Relaxed structures: In0.6875Ga0.3125As0.5625Sb0.4375/Al0.1875Ga0.8125Sb on InP0.5Sb0.5(001)

Each layer is strained to the substrate's lattice, and an alloy is one quasirandom cell.

Bulk In0.6875Ga0.3125As0.5625Sb0.4375, strained in its (001) plane (9 As, 5 Ga, 11 In and 7 Sb atoms), relaxed in r2SCAN+rVV10:
32
Lattice="8.7766 0 0 0 8.7766 0 0 0 12.1484" pbc="T T T"
In 8.636 4.372 0.683
In 8.721 0.008 0.779
In 4.549 4.385 0.882
In 4.417 8.771 0.977
As 2.143 0.031 2.298
Sb 2.15 4.359 2.324
As 6.619 8.692 2.416
As 6.658 4.483 2.454
In 6.592 2.177 3.843
Ga 6.671 6.617 3.796
In 2.2 2.075 3.944
In 2.101 6.703 3.869
As 8.747 2.072 5.342
As 8.636 6.722 5.295
As 4.431 2.161 5.415
Sb 4.515 6.602 5.369
In 8.74 4.398 6.626
Ga 8.642 0.022 6.727
Ga 4.53 0.097 6.841
Ga 4.439 4.278 6.763
Sb 2.155 0.009 8.136
As 6.634 0.114 8.232
Sb 2.244 4.373 8.216
Sb 6.551 4.281 8.334
Ga 6.676 2.064 9.792
In 6.652 6.714 9.758
In 2.092 2.165 9.912
In 2.101 6.604 9.867
As 8.623 2.153 11.335
Sb 4.525 2.142 11.359
Sb 4.412 6.62 11.405
As 8.728 6.61 11.387

Bulk Al0.1875Ga0.8125Sb, strained in its (001) plane (Al0.1875Ga0.8125Sb), relaxed in r2SCAN+rVV10:
{"group": "Pmm2", "cell": {"a": 8.777, "b": 8.777, "c": 12.084}, "sites": [["Al", "1a", 0, 0, 0.0625], ["Al", "1a", 0, 0, 0.5623], ["Al", "1b", 0, 0.5, 0.5623], ["Ga", "1b", 0, 0.5, 0.0623], ["Ga", "1c", 0.5, 0, 0.0626], ["Ga", "1c", 0.5, 0, 0.5626], ["Ga", "1d", 0.5, 0.5, 0.0625], ["Ga", "1d", 0.5, 0.5, 0.5626], ["Ga", "4i", 0.2508, 0.2502, 0.3122], ["Ga", "4i", 0.2509, 0.2504, 0.8129], ["Sb", "2e", 0.2511, 0, 0.6881], ["Sb", "2e", 0.2513, 0, 0.1878], ["Sb", "2f", 0.2503, 0.5, 0.1872], ["Sb", "2f", 0.2513, 0.5, 0.6878], ["Sb", "2g", 0, 0.25, 0.4363], ["Sb", "2g", 0, 0.251, 0.9369], ["Sb", "2h", 0.5, 0.25, 0.9381], ["Sb", "2h", 0.5, 0.2503, 0.4378]]}

A superlattice of the two layers (4 Al, 15 As, 26 Ga, 18 In and 33 Sb atoms), relaxed in r2SCAN:
96
Lattice="8.7766 0 0 0 8.7766 0 0 0 36.3523" pbc="T T T"
In 8.754 0.001 0.845
In 4.511 4.428 0.829
In 8.672 4.396 0.789
In 4.415 8.748 0.827
As 2.206 0.013 2.292
Sb 2.188 4.39 2.384
As 6.609 4.493 2.437
As 6.575 8.694 2.369
In 6.566 2.175 3.82
Ga 6.642 6.629 3.783
In 2.229 2.065 3.936
In 2.126 6.727 3.912
As 8.745 2.071 5.303
As 8.625 6.731 5.277
As 4.437 2.158 5.431
Sb 4.527 6.612 5.404
In 8.735 4.397 6.612
Ga 8.639 0.03 6.713
Ga 4.442 4.278 6.773
Ga 4.538 0.104 6.863
Sb 2.152 0.011 8.134
As 6.642 0.118 8.234
Sb 2.24 4.374 8.218
Sb 6.553 4.279 8.342
Ga 6.679 2.056 9.797
In 6.649 6.721 9.76
In 2.095 2.162 9.915
In 2.104 6.609 9.872
As 8.622 2.143 11.328
Sb 4.531 2.121 11.37
Sb 4.417 6.64 11.425
As 8.724 6.616 11.383
In 8.622 4.366 12.802
In 8.721 0.008 12.933
In 4.571 4.379 13.014
In 4.424 8.775 13.186
Sb 2.148 4.338 14.397
As 2.116 0.039 14.482
As 6.669 4.468 14.598
As 6.654 8.689 14.62
In 6.625 2.193 16.042
In 2.057 6.645 15.963
Ga 6.702 6.579 15.971
In 2.155 2.124 16.093
Sb 4.469 6.586 17.431
As 4.401 2.174 17.527
As 8.671 6.58 17.505
As 8.762 2.187 17.611
Al 8.735 8.757 18.821
Ga 4.42 0.072 18.887
Ga 4.399 4.302 18.856
Ga 8.754 4.397 18.856
Sb 2.192 4.386 20.341
Sb 2.185 8.769 20.328
Sb 6.585 0.012 20.399
Sb 6.574 4.369 20.378
Ga 2.179 2.184 21.847
Ga 2.205 6.585 21.848
Ga 6.593 2.194 21.901
Ga 6.567 6.577 21.867
Sb 0.011 2.194 23.392
Sb 4.375 2.194 23.372
Sb 0.003 6.578 23.356
Sb 4.382 6.579 23.382
Ga 4.383 0 24.888
Al 0.004 4.395 24.893
Ga 4.382 4.385 24.886
Al 0.002 8.766 24.891
Sb 2.206 4.392 26.405
Sb 6.569 4.39 26.401
Sb 2.203 8.772 26.41
Sb 6.571 8.774 26.405
Ga 2.203 2.199 27.909
Ga 6.574 2.196 27.913
Ga 2.204 6.577 27.918
Ga 6.572 6.58 27.921
Sb 0.004 2.204 29.408
Sb 4.385 2.197 29.425
Sb 0.005 6.574 29.418
Sb 4.383 6.582 29.435
Al 0.016 0.007 30.929
Ga 4.377 0.004 30.932
Ga 0.003 4.384 30.931
Ga 4.387 4.387 30.938
Sb 6.575 0.006 32.412
Sb 6.584 4.388 32.436
Sb 2.207 0.014 32.47
Sb 2.194 4.381 32.45
Ga 6.571 2.182 33.932
Ga 6.586 6.6 33.922
Ga 2.209 2.208 34.001
Ga 2.194 6.576 33.957
Sb 8.744 2.184 35.447
Sb 4.406 6.584 35.421
Sb 8.764 6.6 35.436
Sb 4.426 2.202 35.486
